Relaxed structures from a DFT study of RuCp2 adsorbed on amorphous SiO2 with 4.1 Si-CH3 per nm²

They can include metastable forms and reference structures, such as a clean host or a free molecule. Learned potentials proposed many of the starting structures, and made any amorphous part.

A slab (C16H34O54RuSi29), relaxed in r2SCAN+rVV10 with the first 34 atoms held:
134
Lattice="12.0481 0 0 -0.1842 12.0409 0 0 0 32" pbc="T T F"
H 6.495 8.504 5
H 1.397 2.37 5.221
H 5.891 4.253 5.189
H 11.44 11.547 5.236
O 0.269 11.591 5.618
O 0.771 2.226 5.933
O 8.161 3.645 6.092
H 10.633 4.226 6.212
Si 6.606 3.958 6.436
Si 6.571 8.685 6.449
Si 0.771 0.764 6.654
O 7.192 10.182 6.744
H 2.94 4.14 6.884
Si 9.444 3.98 7.027
O 5.941 2.668 7.147
O 7.549 7.546 7.092
O 5.076 8.57 7.086
O 2.237 0.405 7.21
O 6.488 5.182 7.481
O 9.145 0.083 7.704
O 11.695 0.874 7.784
O 9.067 5.368 7.81
O 3.884 10.753 7.875
O 9.703 2.679 7.951
Si 7.654 6.183 7.968
Si 7.948 10.878 8
Si 3.326 0.06 8.346
Si 10.2 1.178 8.301
Si 4.285 9.267 8.312
O 8.806 9.659 8.647
O 2.967 8.441 8.835
O 6.863 11.426 9.101
O 5.329 9.28 9.562
O 2.308 11.819 9.685
Si 2.997 4.306 8.336
O 2.989 5.9 8.482
O 4.469 1.165 8.659
Si 5.356 2.518 8.665
O 4.367 3.744 8.985
O 1.78 3.63 9.172
O 7.327 6.461 9.524
Si 2.85 7.032 9.597
O 6.516 2.62 9.811
O 10.335 1.085 9.901
Si 9.225 9.486 10.203
O 1.423 6.815 10.344
O 10.704 10.051 10.437
O 11.715 3.267 10.591
O 4.149 7.031 10.584
Si 1.286 3.34 10.691
O 9.046 7.975 10.716
Si 7.105 11.455 10.711
O 9.021 3.142 10.814
Si 10.442 2.332 10.934
Si 4.985 8.399 10.918
Si 7.576 2.409 11.021
Si 7.706 7.089 10.96
Si 2.029 0.322 11.131
O 7.924 0.84 11.069
O 8.205 10.357 11.091
O 1.985 1.956 11.216
O 0.338 11.869 11.358
O 6.428 7.962 11.516
O 1.665 4.595 11.685
Si 11.46 10.617 11.745
O 5.885 11.218 11.743
Si 1.177 6.155 11.814
O 3.975 9.25 11.852
O 8.065 5.978 12.055
O 0.35 9.373 12.181
O 2.796 11.665 12.247
O 10.723 1.769 12.409
O 7.061 2.732 12.531
O 11.732 6.194 12.458
O 1.96 7.208 12.799
Si 3.389 10.31 12.934
O 10.411 11.192 12.863
H 10.411 4.315 13.201
H 8.929 3.449 13.298
Si 1.17 8.559 13.315
Si 5.998 11.199 13.405
Si 10.318 0.652 13.51
Si 8.569 5.844 13.61
H 8.31 10.338 13.628
C 9.48 4.247 13.764
H 7.093 9.09 13.841
O 6.205 0.684 13.916
O 8.76 0.983 13.874
Si 7.343 1.823 13.893
O 2.272 9.587 13.867
O 4.572 10.663 13.948
Si 11.315 6.666 14.006
O 9.722 6.972 13.963
C 7.335 10.131 14.061
H 6.284 5.441 14.389
O 0.056 8.062 14.37
H 6.732 7.131 14.58
H 0.38 0.727 14.727
C 7.094 6.106 14.691
H 9.718 3.976 14.791
H 11.935 4.429 14.946
C 11.373 0.797 15.007
H 7.399 10.254 15.146
C 11.915 5.464 15.28
C 7.075 2.784 15.437
H 6.106 3.282 15.37
H 9.884 9.364 15.37
H 11.219 1.748 15.521
H 0.883 5.752 15.556
H 7.827 3.526 15.685
H 7.311 5.938 15.746
H 10.973 12.03 15.711
H 11.305 5.527 16.185
H 7.015 2.071 16.262
H 8.905 0.617 16.381
C 9.842 9.06 16.404
H 7.767 8.247 16.609
C 8.724 8.458 17.058
H 11.891 9.553 17.154
C 8.848 0.288 17.406
C 10.907 9.156 17.35
H 6.581 11.513 17.555
C 7.53 11.718 18.027
Ru 9.206 10.327 18.059
H 10.871 0.801 18.223
C 9.89 0.381 18.38
C 9.097 8.183 18.41
C 10.447 8.617 18.591
H 8.471 7.727 19.161
C 7.874 11.431 19.384
H 11.02 8.545 19.503
C 9.217 11.866 19.602
H 7.23 10.969 20.117
H 9.765 11.792 20.528

A slab (C16H34O54RuSi29), relaxed in r2SCAN+rVV10 with the first 34 atoms held:
134
Lattice="12.0481 0 0 -0.1842 12.0409 0 0 0 32" pbc="T T F"
H 6.495 8.504 5
H 1.397 2.37 5.221
H 5.891 4.253 5.189
H 11.44 11.547 5.236
O 0.269 11.591 5.618
O 0.771 2.226 5.933
O 8.161 3.645 6.092
H 10.633 4.226 6.212
Si 6.606 3.958 6.436
Si 6.571 8.685 6.449
Si 0.771 0.764 6.654
O 7.192 10.182 6.744
H 2.94 4.14 6.884
Si 9.444 3.98 7.027
O 5.941 2.668 7.147
O 7.549 7.546 7.092
O 5.076 8.57 7.086
O 2.237 0.405 7.21
O 6.488 5.182 7.481
O 9.145 0.083 7.704
O 11.695 0.874 7.784
O 9.067 5.368 7.81
O 3.884 10.753 7.875
O 9.703 2.679 7.951
Si 7.654 6.183 7.968
Si 7.948 10.878 8
Si 3.326 0.06 8.346
Si 10.2 1.178 8.301
Si 4.285 9.267 8.312
O 8.806 9.659 8.647
O 2.967 8.441 8.835
O 6.863 11.426 9.101
O 5.329 9.28 9.562
O 2.308 11.819 9.685
Si 2.993 4.306 8.337
O 2.982 5.901 8.483
O 4.469 1.166 8.661
Si 5.356 2.521 8.667
O 4.364 3.746 8.984
O 1.777 3.632 9.179
O 7.324 6.461 9.524
Si 2.848 7.032 9.599
O 6.514 2.637 9.816
O 10.328 1.083 9.903
Si 9.229 9.483 10.201
O 1.425 6.821 10.351
O 10.717 10.029 10.418
O 11.71 3.26 10.593
O 4.148 7.03 10.583
Si 1.28 3.342 10.697
O 9.038 7.975 10.719
Si 7.109 11.453 10.709
O 9.022 3.133 10.845
Si 10.444 2.32 10.947
Si 4.979 8.401 10.916
Si 7.567 2.412 11.032
Si 7.698 7.089 10.961
Si 2.029 0.326 11.129
O 7.908 0.844 11.059
O 8.223 10.368 11.091
O 1.985 1.96 11.223
O 0.337 11.87 11.335
O 6.422 7.965 11.515
O 1.645 4.598 11.693
Si 11.481 10.601 11.719
O 5.889 11.199 11.738
Si 1.164 6.161 11.818
O 3.959 9.251 11.843
O 8.048 5.977 12.057
O 0.395 9.373 12.142
O 2.789 11.67 12.252
O 10.757 1.749 12.418
O 11.706 6.223 12.434
O 7.042 2.721 12.545
O 1.946 7.199 12.819
O 10.435 11.16 12.843
Si 3.38 10.31 12.93
H 10.394 4.315 13.229
H 8.904 3.459 13.305
Si 1.166 8.563 13.314
Si 6.001 11.175 13.397
Si 10.316 0.61 13.487
Si 8.547 5.852 13.614
H 7.095 9.056 13.725
H 8.316 10.315 13.707
O 8.747 0.917 13.777
C 9.455 4.252 13.78
O 6.21 0.659 13.914
Si 7.361 1.786 13.885
O 2.269 9.589 13.874
O 4.57 10.65 13.941
Si 11.29 6.694 13.983
O 9.694 6.987 13.966
C 7.314 10.073 14.049
H 4.364 2.951 14.298
O 0.017 8.1 14.346
H 1.893 1.939 14.38
H 6.275 5.424 14.452
H 6.682 7.133 14.54
C 7.074 6.126 14.699
H 9.675 3.981 14.811
H 11.925 4.458 14.886
H 0.252 0.512 14.962
C 11.239 0.743 15.069
C 2.333 2.566 15.139
C 3.652 3.11 15.094
H 7.292 10.094 15.142
C 11.913 5.488 15.234
H 11.144 1.747 15.483
C 7.247 2.682 15.488
H 7.49 3.737 15.462
H 0.893 5.756 15.485
H 10.822 0.038 15.792
H 7.312 6.029 15.76
H 6.231 2.565 15.877
H 3.054 11.048 16.128
H 7.925 2.197 16.196
H 11.332 5.532 16.158
H 5.696 0.078 16.26
C 1.712 3.015 16.347
C 3.844 3.903 16.267
H 4.734 4.458 16.523
H 0.715 2.778 16.68
Ru 3.448 1.838 16.868
C 3.416 11.7 16.908
C 4.91 0.22 16.983
C 2.643 3.848 17.04
C 2.866 0.104 18.049
H 2.47 4.349 17.979
C 4.988 1.012 18.169
H 1.659 11.894 18.282
H 5.851 1.562 18.512
C 3.723 0.941 18.83
H 3.461 1.43 19.755

A slab (C16H34O54RuSi29), relaxed in r2SCAN+rVV10 with the first 34 atoms held:
134
Lattice="12.0481 0 0 -0.1842 12.0409 0 0 0 32" pbc="T T F"
H 6.495 8.504 5
H 1.397 2.37 5.221
H 5.891 4.253 5.189
H 11.44 11.547 5.236
O 0.269 11.591 5.618
O 0.771 2.226 5.933
O 8.161 3.645 6.092
H 10.633 4.226 6.212
Si 6.606 3.958 6.436
Si 6.571 8.685 6.449
Si 0.771 0.764 6.654
O 7.192 10.182 6.744
H 2.94 4.14 6.884
Si 9.444 3.98 7.027
O 5.941 2.668 7.147
O 7.549 7.546 7.092
O 5.076 8.57 7.086
O 2.237 0.405 7.21
O 6.488 5.182 7.481
O 9.145 0.083 7.704
O 11.695 0.874 7.784
O 9.067 5.368 7.81
O 3.884 10.753 7.875
O 9.703 2.679 7.951
Si 7.654 6.183 7.968
Si 7.948 10.878 8
Si 3.326 0.06 8.346
Si 10.2 1.178 8.301
Si 4.285 9.267 8.312
O 8.806 9.659 8.647
O 2.967 8.441 8.835
O 6.863 11.426 9.101
O 5.329 9.28 9.562
O 2.308 11.819 9.685
Si 2.998 4.306 8.335
O 2.995 5.901 8.48
O 4.469 1.164 8.659
Si 5.357 2.518 8.667
O 4.366 3.743 8.985
O 1.778 3.636 9.172
O 7.327 6.459 9.524
Si 2.851 7.031 9.594
O 6.513 2.624 9.816
O 10.331 1.083 9.901
Si 9.222 9.484 10.204
O 1.42 6.818 10.333
O 10.702 10.047 10.433
O 11.71 3.266 10.584
O 4.145 7.032 10.586
Si 1.28 3.342 10.688
O 9.043 7.974 10.718
Si 7.104 11.455 10.712
O 9.019 3.14 10.819
Si 10.44 2.329 10.934
Si 4.985 8.398 10.918
Si 7.572 2.409 11.027
Si 7.706 7.083 10.963
Si 2.023 0.326 11.127
O 7.92 0.84 11.066
O 8.205 10.357 11.093
O 1.982 1.961 11.214
O 0.33 11.877 11.341
O 6.426 7.957 11.515
O 1.648 4.6 11.684
Si 11.462 10.619 11.735
O 5.885 11.216 11.746
Si 1.16 6.16 11.799
O 3.974 9.25 11.854
O 8.068 5.973 12.056
O 0.368 9.384 12.162
O 2.782 11.663 12.247
O 10.734 1.764 12.406
O 11.708 6.215 12.425
O 7.06 2.726 12.54
O 1.94 7.206 12.796
Si 3.379 10.311 12.93
O 10.422 11.188 12.861
H 10.423 4.314 13.161
H 8.959 3.423 13.297
Si 1.159 8.565 13.311
Si 5.994 11.193 13.407
Si 10.32 0.645 13.502
Si 8.567 5.819 13.612
C 9.505 4.234 13.743
H 8.301 10.307 13.705
O 8.757 0.955 13.843
H 7.062 9.061 13.766
O 6.208 0.676 13.926
Si 7.354 1.808 13.894
O 2.271 9.58 13.869
O 4.558 10.673 13.947
Si 11.306 6.665 13.982
O 9.713 6.954 13.984
C 7.299 10.084 14.063
O 0.023 8.076 14.347
H 6.296 5.381 14.434
H 6.721 7.076 14.585
C 7.106 6.061 14.703
H 0.357 0.705 14.779
H 9.771 3.971 14.765
H 0.049 4.451 14.822
H 3.189 6.815 14.785
C 11.344 0.814 15.019
C 11.953 5.451 15.227
H 7.293 10.128 15.156
H 11.2 1.788 15.49
C 7.144 2.741 15.464
H 6.138 3.163 15.502
H 7.854 3.54 15.65
H 0.866 5.818 15.599
H 4.631 8.92 15.645
H 11.087 0.042 15.747
C 3.769 6.855 15.694
H 7.33 5.924 15.762
H 11.284 5.372 16.088
C 4.55 7.965 16.142
H 7.223 2.014 16.276
H 3.458 4.822 16.582
C 3.92 5.796 16.641
H 0.352 8.201 16.697
C 5.189 7.587 17.363
H 1.929 10.217 17.52
Ru 3.036 7.527 17.639
C 0.961 8.2 17.587
C 4.799 6.247 17.674
H 5.851 8.206 17.95
C 1.797 9.272 18.025
H 5.114 5.677 18.534
H 0.573 6.184 18.486
C 1.084 7.133 18.53
C 2.434 8.87 19.238
C 1.994 7.547 19.551
H 3.127 9.46 19.818
H 2.292 6.966 20.41

A slab (C16H34O54RuSi29), relaxed in r2SCAN+rVV10 with the first 34 atoms held:
134
Lattice="12.0481 0 0 -0.1842 12.0409 0 0 0 32" pbc="T T F"
H 6.495 8.504 5
H 1.397 2.37 5.221
H 5.891 4.253 5.189
H 11.44 11.547 5.236
O 0.269 11.591 5.618
O 0.771 2.226 5.933
O 8.161 3.645 6.092
H 10.633 4.226 6.212
Si 6.606 3.958 6.436
Si 6.571 8.685 6.449
Si 0.771 0.764 6.654
O 7.192 10.182 6.744
H 2.94 4.14 6.884
Si 9.444 3.98 7.027
O 5.941 2.668 7.147
O 7.549 7.546 7.092
O 5.076 8.57 7.086
O 2.237 0.405 7.21
O 6.488 5.182 7.481
O 9.145 0.083 7.704
O 11.695 0.874 7.784
O 9.067 5.368 7.81
O 3.884 10.753 7.875
O 9.703 2.679 7.951
Si 7.654 6.183 7.968
Si 7.948 10.878 8
Si 3.326 0.06 8.346
Si 10.2 1.178 8.301
Si 4.285 9.267 8.312
O 8.806 9.659 8.647
O 2.967 8.441 8.835
O 6.863 11.426 9.101
O 5.329 9.28 9.562
O 2.308 11.819 9.685
Si 2.992 4.306 8.337
O 2.982 5.9 8.484
O 4.47 1.166 8.661
Si 5.356 2.521 8.667
O 4.363 3.746 8.984
O 1.777 3.631 9.179
O 7.324 6.462 9.523
Si 2.848 7.032 9.599
O 6.514 2.639 9.814
O 10.33 1.083 9.903
Si 9.23 9.484 10.2
O 1.425 6.822 10.353
O 10.719 10.03 10.417
O 11.711 3.26 10.596
O 4.149 7.03 10.583
Si 1.281 3.342 10.698
O 9.039 7.976 10.719
Si 7.109 11.453 10.709
O 9.024 3.132 10.846
Si 10.446 2.319 10.949
Si 4.979 8.401 10.917
Si 7.567 2.412 11.03
Si 7.699 7.09 10.96
Si 2.031 0.325 11.129
O 7.908 0.845 11.055
O 8.224 10.369 11.091
O 1.986 1.959 11.223
O 0.34 11.867 11.339
O 6.423 7.966 11.515
O 1.648 4.599 11.692
Si 11.482 10.599 11.719
O 5.891 11.199 11.739
Si 1.166 6.16 11.819
O 3.96 9.251 11.845
O 8.05 5.978 12.056
O 0.392 9.368 12.143
O 2.793 11.671 12.253
O 10.758 1.746 12.419
O 11.709 6.221 12.437
O 7.041 2.721 12.543
O 1.948 7.199 12.82
O 10.437 11.157 12.843
Si 3.381 10.31 12.931
H 10.393 4.314 13.233
H 8.902 3.46 13.305
Si 1.167 8.562 13.314
Si 6.001 11.176 13.398
Si 10.313 0.606 13.486
Si 8.548 5.854 13.613
H 7.091 9.057 13.73
H 8.316 10.312 13.706
O 8.742 0.91 13.767
C 9.453 4.252 13.781
O 6.207 0.661 13.914
Si 7.361 1.785 13.882
O 2.268 9.591 13.873
O 4.571 10.649 13.943
Si 11.292 6.694 13.984
O 9.696 6.988 13.964
C 7.314 10.075 14.051
H 4.39 2.847 14.212
H 1.923 1.834 14.34
O 0.021 8.097 14.349
H 6.268 5.445 14.437
H 6.695 7.147 14.544
C 7.075 6.134 14.695
H 9.669 3.982 14.813
H 11.925 4.458 14.887
H 0.237 0.51 14.98
C 3.679 3.038 15.002
C 11.221 0.735 15.076
C 2.362 2.493 15.072
H 7.295 10.098 15.144
C 11.909 5.487 15.237
H 7.447 3.751 15.437
H 11.116 1.737 15.497
C 7.257 2.685 15.483
H 0.887 5.757 15.495
H 10.799 0.024 15.79
H 7.307 6.024 15.756
H 6.259 2.526 15.9
C 3.872 3.877 16.142
H 7.979 2.243 16.176
H 11.321 5.528 16.158
H 3.082 11.023 16.196
H 5.726 0.054 16.274
C 1.742 2.988 16.262
H 4.761 4.443 16.374
H 0.747 2.761 16.608
Ru 3.482 1.837 16.826
C 2.674 3.85 16.92
C 3.449 11.702 16.95
C 4.944 0.223 16.996
H 2.501 4.386 17.84
C 2.907 0.151 18.078
C 5.03 1.061 18.15
H 1.701 11.951 18.326
H 5.895 1.623 18.465
C 3.769 1.016 18.82
H 3.513 1.541 19.727

A slab (C16H34O54RuSi29), relaxed in r2SCAN+rVV10 with the first 34 atoms held:
134
Lattice="12.0481 0 0 -0.1842 12.0409 0 0 0 32" pbc="T T F"
H 6.495 8.504 5
H 1.397 2.37 5.221
H 5.891 4.253 5.189
H 11.44 11.547 5.236
O 0.269 11.591 5.618
O 0.771 2.226 5.933
O 8.161 3.645 6.092
H 10.633 4.226 6.212
Si 6.606 3.958 6.436
Si 6.571 8.685 6.449
Si 0.771 0.764 6.654
O 7.192 10.182 6.744
H 2.94 4.14 6.884
Si 9.444 3.98 7.027
O 5.941 2.668 7.147
O 7.549 7.546 7.092
O 5.076 8.57 7.086
O 2.237 0.405 7.21
O 6.488 5.182 7.481
O 9.145 0.083 7.704
O 11.695 0.874 7.784
O 9.067 5.368 7.81
O 3.884 10.753 7.875
O 9.703 2.679 7.951
Si 7.654 6.183 7.968
Si 7.948 10.878 8
Si 3.326 0.06 8.346
Si 10.2 1.178 8.301
Si 4.285 9.267 8.312
O 8.806 9.659 8.647
O 2.967 8.441 8.835
O 6.863 11.426 9.101
O 5.329 9.28 9.562
O 2.308 11.819 9.685
Si 2.991 4.31 8.339
O 2.973 5.904 8.493
O 4.468 1.166 8.662
Si 5.357 2.522 8.667
O 4.362 3.746 8.984
O 1.771 3.647 9.182
O 7.328 6.457 9.525
Si 2.834 7.036 9.607
O 6.521 2.635 9.806
O 10.337 1.085 9.905
Si 9.214 9.494 10.209
O 1.411 6.822 10.369
O 10.684 10.072 10.455
O 11.713 3.256 10.608
O 4.133 7.035 10.593
Si 1.279 3.348 10.699
O 9.043 7.978 10.716
Si 7.097 11.462 10.71
O 9.034 3.126 10.849
Si 4.98 8.398 10.915
Si 10.453 2.302 10.976
Si 7.576 2.41 11.023
Si 7.704 7.091 10.957
Si 2.03 0.332 11.116
O 7.92 0.843 11.052
O 8.176 10.346 11.097
O 2 1.967 11.207
O 0.334 11.889 11.326
O 6.42 7.956 11.51
O 1.644 4.604 11.706
O 5.869 11.252 11.743
Si 1.161 6.165 11.843
Si 11.445 10.655 11.757
O 3.983 9.256 11.858
O 8.055 5.992 12.065
O 0.365 9.411 12.157
O 2.796 11.67 12.23
O 10.773 1.761 12.451
O 7.032 2.732 12.525
O 11.725 6.197 12.525
O 1.939 7.231 12.819
Si 3.391 10.325 12.924
O 10.423 11.226 12.886
H 8.925 3.523 13.2
H 10.417 4.372 13.228
H 1.02 0.915 13.28
Si 1.159 8.6 13.304
Si 5.994 11.209 13.401
H 7.099 9.081 13.533
Si 10.386 0.683 13.641
Si 8.551 5.876 13.622
C 9.464 4.277 13.749
H 8.304 10.338 13.732
O 8.768 1.008 13.796
Si 7.367 1.828 13.88
O 2.276 9.608 13.866
O 4.559 10.693 13.949
O 6.235 0.677 13.957
Si 11.274 6.742 14.037
O 9.68 7.035 13.973
C 7.288 10.051 13.995
C 1.045 1.214 14.307
H 11.985 3.171 14.255
H 6.28 5.45 14.446
O 0.027 8.141 14.361
H 6.71 7.153 14.592
C 7.085 6.135 14.716
C 0.457 2.427 14.834
H 9.655 3.913 14.755
H 7.203 9.929 15.077
H 3.366 2.754 15.278
H 1.985 11.639 15.291
C 1.674 0.555 15.386
C 7.117 2.77 15.445
H 6.123 3.221 15.435
H 0.818 5.434 15.351
C 11.807 5.685 15.454
H 11.255 4.767 15.617
H 8.692 11.515 15.648
Ru 11.565 0.693 15.715
H 7.843 3.541 15.677
H 7.324 5.993 15.771
H 10.794 9.823 15.753
C 0.765 2.434 16.213
H 4.162 1.574 16.324
H 7.122 2.034 16.253
C 3.336 2.286 16.265
H 11.713 6.306 16.349
C 10.662 10.717 16.343
C 9.554 11.622 16.283
C 1.995 1.573 16.467
H 0.424 3.203 16.894
H 3.492 3.059 17.023
C 9.933 0.623 17.235
C 11.53 11.198 17.37
H 1.97 1.123 17.464
H 9.252 1.43 17.453
H 0.425 10.754 17.651
C 11.163 0.34 17.914
H 11.607 0.946 18.689
